Relaxed structures: P42/mnm MoO2(100) on F-43m CdSe(110)

8 cells of MoO2(100) on 4 of CdSe(110), with [012] along [1-1-2]; the film is strained by +4.3% and −4.7% in the plane and +1.0% along its normal. The learned potential PET-MAD placed the film on the substrate, for up to three pairs of terminations. DFT then relaxed up to 6 Å on each side of the interface, with the rest of the substrate held and the rest of the film rigid, and the same atoms of each slab alone.

The strained slab of P42/mnm MoO2(100) alone (40 Mo and 80 O atoms), relaxed in r2SCAN+rVV10:
120
Lattice="4.3211 6.1109 0 -12.9632 6.1109 0 0 0 25.6" pbc="T T F"
O 0.82 3.21 6.585
O -5.662 6.266 6.585
O -0.26 7.793 6.585
O -6.742 10.849 6.585
O -2.025 3.381 7.03
O 3.376 4.909 7.03
O -8.507 6.436 7.03
O -3.105 7.964 7.03
Mo -3.263 2.178 7.818
Mo 2.139 3.706 7.818
Mo -9.745 5.234 7.818
Mo -4.343 6.761 7.818
Mo -0.424 3.051 8.027
Mo -6.906 6.106 8.027
Mo -1.505 7.634 8.027
Mo -7.986 10.69 8.027
O -1.546 1.53 8.737
O -8.028 4.586 8.737
O -2.626 6.114 8.737
O -9.108 9.169 8.737
O 1.193 2.237 8.87
O -5.288 5.292 8.87
O 0.113 6.82 8.87
O -6.369 9.875 8.87
O -3.427 3.354 9.326
O 1.974 4.882 9.326
O -9.909 6.41 9.326
O -4.508 7.937 9.326
O -0.69 4.285 9.421
O -7.172 7.34 9.421
O -1.771 8.868 9.421
O -8.252 11.924 9.421
Mo -4.881 4.142 10.406
Mo -2.462 4.803 10.367
Mo 0.52 5.67 10.406
Mo 2.94 6.331 10.367
Mo -11.363 7.197 10.406
Mo -8.943 7.859 10.367
Mo -5.961 8.725 10.406
Mo -3.542 9.386 10.367
O -0.168 1.651 11.301
O -6.649 4.706 11.302
O -1.248 6.234 11.301
O -7.73 9.29 11.301
O -3.944 5.568 11.419
O 1.458 7.096 11.419
O -10.425 8.624 11.419
O -5.024 10.151 11.419
O -2.076 3.607 11.834
O 3.325 5.134 11.834
O -8.558 6.662 11.834
O -3.156 8.19 11.834
O -4.761 2.87 11.88
O 0.641 4.398 11.88
O -11.242 5.925 11.88
O -5.841 7.453 11.88
Mo -3.138 2.206 12.859
Mo -0.437 2.97 12.859
Mo 2.263 3.734 12.859
Mo -9.62 5.261 12.859
Mo -6.919 6.025 12.859
Mo -4.218 6.789 12.859
Mo -1.518 7.553 12.859
Mo -7.999 10.608 12.859
O -1.51 1.57 13.892
O 1.191 2.334 13.892
O -7.991 4.625 13.892
O -5.291 5.389 13.892
O -2.59 6.153 13.892
O 0.111 6.917 13.892
O -9.072 9.209 13.892
O -6.371 9.973 13.892
O -3.386 3.474 14.349
O -0.685 4.238 14.349
O 2.015 5.002 14.349
O -9.867 6.53 14.349
O -7.167 7.294 14.349
O -4.466 8.058 14.349
O -1.765 8.822 14.349
O -8.247 11.877 14.349
Mo -5.02 4.132 15.302
Mo -2.319 4.895 15.302
Mo 0.381 5.659 15.302
Mo 3.082 6.423 15.302
Mo -11.502 7.187 15.302
Mo -8.801 7.951 15.302
Mo -6.1 8.715 15.302
Mo -3.4 9.479 15.302
O -0.163 1.724 16.389
O -6.644 4.779 16.389
O -3.944 5.543 16.389
O -1.243 6.307 16.389
O 1.458 7.071 16.389
O -10.425 8.599 16.389
O -7.725 9.363 16.389
O -5.024 10.127 16.389
O -4.786 2.947 16.934
O -2.085 3.711 16.934
O 0.615 4.474 16.934
O 3.316 5.238 16.934
O -11.268 6.002 16.934
O -8.567 6.766 16.934
O -5.867 7.53 16.934
O -3.166 8.294 16.934
Mo -3.136 2.198 17.742
Mo -0.435 2.962 17.742
Mo 2.266 3.726 17.742
Mo -9.617 5.254 17.742
Mo -6.917 6.017 17.742
Mo -4.216 6.781 17.742
Mo -1.515 7.545 17.742
Mo -7.997 10.601 17.742
O -1.71 2.335 19.019
O 0.991 3.098 19.019
O -8.191 5.39 19.019
O -5.491 6.154 19.019
O -2.79 6.918 19.019
O -0.089 7.682 19.019
O -9.272 9.973 19.019
O -6.571 10.737 19.019
